Relaxed point defects in HfSe2 (P-3m1)

Each is one defect in a periodic cell, named by the atoms that it adds and removes. Nearby atoms may have rearranged, and its site needn't be the most stable one. Unless it was free, the lattice is the bulk crystal's, which may come from another functional.

One interstitial F atom (FHf18Se36, charge -1), relaxed in r2SCAN+rVV10:
55
Lattice="11.2552 0 0 5.6276 9.7473 0 0 0 12.4141" pbc="T T T"
Hf 1.873 3.226 0.649
Se 7.507 2.133 1.471
Se 5.632 5.393 1.475
Se 9.374 5.4 1.475
Se 7.512 8.637 1.477
Se 11.255 8.646 1.46
Se 14.994 8.656 1.466
Se 4.053 1.977 1.563
Se 10.949 1.977 1.565
Se 13.137 5.738 1.563
F 1.866 3.212 2.594
Se 1.874 1.009 4.676
Se 5.639 1.023 4.674
Se 9.374 1.023 4.678
Se 3.773 4.288 4.663
Se 7.501 4.267 4.669
Se 11.238 4.282 4.667
Se 5.628 7.516 4.668
Se 9.384 7.524 4.671
Se 13.13 7.526 4.686
Hf 1.878 3.197 6.192
Hf 5.615 3.189 6.222
Hf 9.387 3.194 6.222
Hf 3.752 6.427 6.227
Hf 7.506 6.434 6.223
Hf 11.253 6.426 6.226
Hf 5.628 9.685 6.222
Hf 9.382 9.694 6.221
Hf 13.133 9.688 6.227
Se 3.735 2.114 7.773
Se 7.502 2.12 7.763
Se 11.271 2.109 7.763
Se 13.129 5.348 7.776
Se 5.631 5.354 7.782
Se 9.376 5.354 7.787
Se 7.505 8.606 7.774
Se 11.251 8.598 7.764
Se 15.007 8.596 7.769
Se 5.635 1.056 10.736
Se 13.13 7.57 10.749
Se 9.368 1.054 10.751
Se 7.507 4.311 10.781
Se 5.633 7.567 10.783
Se 9.374 7.56 10.779
Se 1.873 1.239 11.017
Se 3.616 4.232 11.008
Se 11.403 4.224 11.016
Hf 5.631 3.225 12.321
Hf 9.378 3.231 12.323
Hf 3.75 6.478 12.321
Hf 11.272 6.489 12.317
Hf 5.621 9.728 12.323
Hf 9.398 9.741 12.312
Hf 13.131 9.737 12.323
Hf 7.511 6.485 12.361

One interstitial F atom (FHf18Se36, charge +1), loosely relaxed in r2SCAN+rVV10:
55
Lattice="11.2552 0 0 5.6276 9.7473 0 0 0 12.4141" pbc="T T T"
Hf 11.243 6.519 0.035
Hf 11.268 0.285 0.256
F 10.233 1.946 1.19
Se 7.269 2.221 1.517
Se 5.582 5.447 1.49
Se 9.366 5.388 1.539
Se 13.19 5.486 1.455
Se 11.22 8.691 1.513
Se 3.705 2.113 1.614
Se 7.558 8.644 1.568
Se 14.954 8.749 1.571
Se 1.331 2.178 1.868
Se 5.637 1.027 4.691
Se 9.41 1.035 4.691
Se 3.756 4.272 4.676
Se 7.517 4.277 4.657
Se 11.28 4.271 4.681
Se 5.645 7.534 4.687
Se 9.399 7.544 4.692
Se 13.148 7.533 4.659
Se 1.915 0.995 4.801
Hf 5.646 3.199 6.221
Hf 9.383 3.208 6.232
Hf 3.761 6.443 6.216
Hf 7.527 6.436 6.221
Hf 11.282 6.447 6.215
Hf 13.147 9.694 6.23
Hf 1.89 3.2 6.274
Hf 5.626 9.677 6.286
Hf 9.422 9.68 6.307
Se 3.783 2.129 7.809
Se 7.515 2.11 7.781
Se 11.252 2.123 7.797
Se 5.636 5.369 7.773
Se 9.408 5.37 7.784
Se 13.14 5.379 7.797
Se 7.523 8.58 7.808
Se 11.301 8.592 7.811
Se 15.001 8.595 7.799
Se 3.825 4.498 10.701
Se 5.567 1.129 10.803
Se 7.462 4.381 10.775
Se 9.376 7.554 10.822
Se 13.088 7.635 10.82
Se 1.824 1.121 10.851
Se 9.376 1.114 10.863
Se 11.153 4.304 10.88
Se 5.65 7.811 10.939
Hf 13.228 3.458 12.107
Hf 5.629 3.383 12.247
Hf 7.455 0.045 12.344
Hf 9.367 9.706 12.292
Hf 9.196 3.291 12.402
Hf 7.438 6.606 12.408
Hf 15.019 6.679 12.368

One interstitial F atom (FHf18Se36, atomic moments summing to 0.7 μB), loosely relaxed in r2SCAN+rVV10:
55
Lattice="11.2552 0 0 5.6276 9.7473 0 0 0 12.4141" pbc="T T T"
Hf 11.238 6.523 0.023
Hf 11.257 0.295 0.277
F 10.118 1.894 1.096
Se 3.876 2.14 1.525
Se 7.32 2.217 1.504
Se 9.35 5.382 1.511
Se 5.596 5.458 1.512
Se 13.162 5.509 1.502
Se 11.229 8.694 1.528
Se 7.556 8.659 1.578
Se 14.935 8.727 1.569
Se 12.42 2.174 1.941
Se 5.643 1.025 4.686
Se 9.435 1.043 4.668
Se 3.76 4.277 4.671
Se 7.525 4.284 4.661
Se 11.297 4.284 4.677
Se 5.659 7.547 4.67
Se 13.155 7.541 4.662
Se 9.411 7.552 4.686
Se 1.934 0.995 4.789
Hf 5.651 3.2 6.215
Hf 9.407 3.211 6.22
Hf 7.534 6.45 6.217
Hf 3.777 6.456 6.206
Hf 11.284 6.453 6.214
Hf 13.168 9.71 6.215
Hf 1.903 3.195 6.268
Hf 5.653 9.692 6.269
Hf 9.425 9.689 6.302
Se 3.796 2.138 7.811
Se 7.532 2.124 7.764
Se 11.263 2.127 7.797
Se 5.649 5.373 7.759
Se 9.407 5.367 7.774
Se 13.157 5.378 7.778
Se 7.531 8.584 7.811
Se 11.312 8.607 7.792
Se 15.021 8.611 7.783
Se 3.776 4.464 10.747
Se 5.577 1.112 10.784
Se 9.356 1.089 10.818
Se 7.432 4.408 10.786
Se 9.37 7.568 10.829
Se 13.103 7.617 10.837
Se 1.809 1.123 10.889
Se 11.196 4.299 10.921
Se 5.625 7.788 10.932
Hf 7.476 0.05 12.342
Hf 5.536 3.323 12.308
Hf 9.129 3.299 12.348
Hf 13.209 3.398 12.258
Hf 9.395 9.737 12.329
Hf 7.419 6.614 12.396
Hf 15.02 6.628 12.38
